Relaxed surfaces of NiZn (P4/mmm)

Miller indices refer to the conventional cell with roughly a = 2.7 Å, c = 3.2 Å. A slab's termination, or an adsorbate's site, needn't be the most stable one. Unless it was free, the lattice is the bulk crystal's, which may come from another functional.

A (101) slab (4 Ni and 4 Zn atoms), relaxed in RPBE:
8
Lattice="2.7425 0 0 0 4.3036 0 0 0 20.3205" pbc="T T F"
Zn 1.371 0.656 6.786
Ni 0 2.821 7.171
Ni 0 0.926 8.944
Zn 1.371 3.102 9.238
Zn 1.371 1.07 11.083
Ni 0 3.246 11.376
Ni 0 1.352 13.149
Zn 1.371 3.516 13.535

A (101) slab with C added as an adsorbate (1 C, 8 Ni and 8 Zn atoms), relaxed in RPBE with the first 8 atoms held:
17
Lattice="2.7425 4.3036 0 -2.7425 4.3036 0 0 0 20.3205" pbc="T T F"
Zn -1.371 4.96 5.536
Zn 1.371 4.96 5.536
Ni 0 2.821 5.921
Ni 0 7.124 5.921
Ni 0 0.926 7.694
Ni 0 5.23 7.694
Zn -1.371 3.102 7.988
Zn 1.371 3.102 7.988
Zn -1.372 5.423 9.808
Zn 1.372 5.45 9.848
Ni 0.017 3.315 10.133
Ni -0.017 7.618 10.132
Ni 0.086 1.559 11.99
Ni -0.086 5.862 11.99
Zn -1.372 3.685 12.297
Zn 1.372 3.738 12.293
C 1.371 5.853 12.974

A (101) slab with C added as an adsorbate (1 C, 8 Ni and 8 Zn atoms), relaxed in RPBE with the first 8 atoms held:
17
Lattice="2.7425 4.3036 0 -2.7425 4.3036 0 0 0 20.3205" pbc="T T F"
Zn -1.371 4.96 5.536
Zn 1.371 4.96 5.536
Ni 0 2.821 5.921
Ni 0 7.124 5.921
Ni 0 0.926 7.694
Ni 0 5.23 7.694
Zn -1.371 3.102 7.988
Zn 1.371 3.102 7.988
Zn 1.371 5.424 9.801
Zn -1.361 5.513 9.923
Ni -0.006 3.388 10.095
Ni 0.012 7.672 10.219
C -1.334 2.691 11.266
Ni 0.033 1.752 12.061
Zn 1.285 4.009 12.416
Ni -1.378 4.05 12.43
Zn -0.136 6.155 12.722

A (101) slab with CH3 added as an adsorbate (1 C, 3 H, 8 Ni and 8 Zn atoms), relaxed in RPBE with the first 8 atoms held:
20
Lattice="2.7425 4.3036 0 -2.7425 4.3036 0 0 0 20.3205" pbc="T T F"
Zn -1.371 4.96 5.536
Zn 1.371 4.96 5.536
Ni 0 2.821 5.921
Ni 0 7.124 5.921
Ni 0 0.926 7.694
Ni 0 5.23 7.694
Zn -1.371 3.102 7.988
Zn 1.371 3.102 7.988
Zn -1.371 5.347 9.856
Zn 1.371 5.345 9.913
Ni 0.013 3.223 10.074
Ni -0.013 7.527 10.074
Ni 0.095 0.644 12.034
Ni -0.095 4.948 12.034
Zn -1.371 2.709 12.099
Zn 1.371 2.864 12.161
C -1.371 5.459 13.776
H -2.263 4.892 14.119
H -0.48 4.892 14.119
H -1.371 6.402 14.348

A (101) slab with CH3 added as an adsorbate (1 C, 3 H, 8 Ni and 8 Zn atoms), relaxed in RPBE with the first 8 atoms held:
20
Lattice="2.7425 4.3036 0 -2.7425 4.3036 0 0 0 20.3205" pbc="T T F"
Zn -1.371 4.96 5.536
Zn 1.371 4.96 5.536
Ni 0 2.821 5.921
Ni 0 7.124 5.921
Ni 0 0.926 7.694
Ni 0 5.23 7.694
Zn -1.371 3.102 7.988
Zn 1.371 3.102 7.988
Zn -1.405 5.401 9.866
Zn 1.405 5.401 9.866
Ni 0 3.273 10.095
Ni 0 7.552 10.07
Ni 0 5.766 11.872
Ni 0 1.453 12.195
Zn -1.372 3.624 12.172
Zn 1.372 3.624 12.172
C 0 1.178 14.191
H 0 0.148 14.576
H -0.896 1.679 14.585
H 0.896 1.679 14.585

A (101) slab (8 Ni and 8 Zn atoms), relaxed in RPBE with the first 8 atoms held:
16
Lattice="2.7425 4.3036 0 -2.7425 4.3036 0 0 0 20.3205" pbc="T T F"
Zn -1.371 4.96 5.536
Zn 1.371 4.96 5.536
Ni 0 2.821 5.921
Ni 0 7.124 5.921
Ni 0 0.926 7.694
Ni 0 5.23 7.694
Zn -1.371 3.102 7.988
Zn 1.371 3.102 7.988
Zn -1.371 5.376 9.82
Zn 1.371 5.376 9.82
Ni 0 3.25 10.128
Ni 0 7.554 10.128
Ni 0 1.329 11.886
Ni 0 5.633 11.886
Zn -1.371 3.492 12.286
Zn 1.371 3.492 12.286
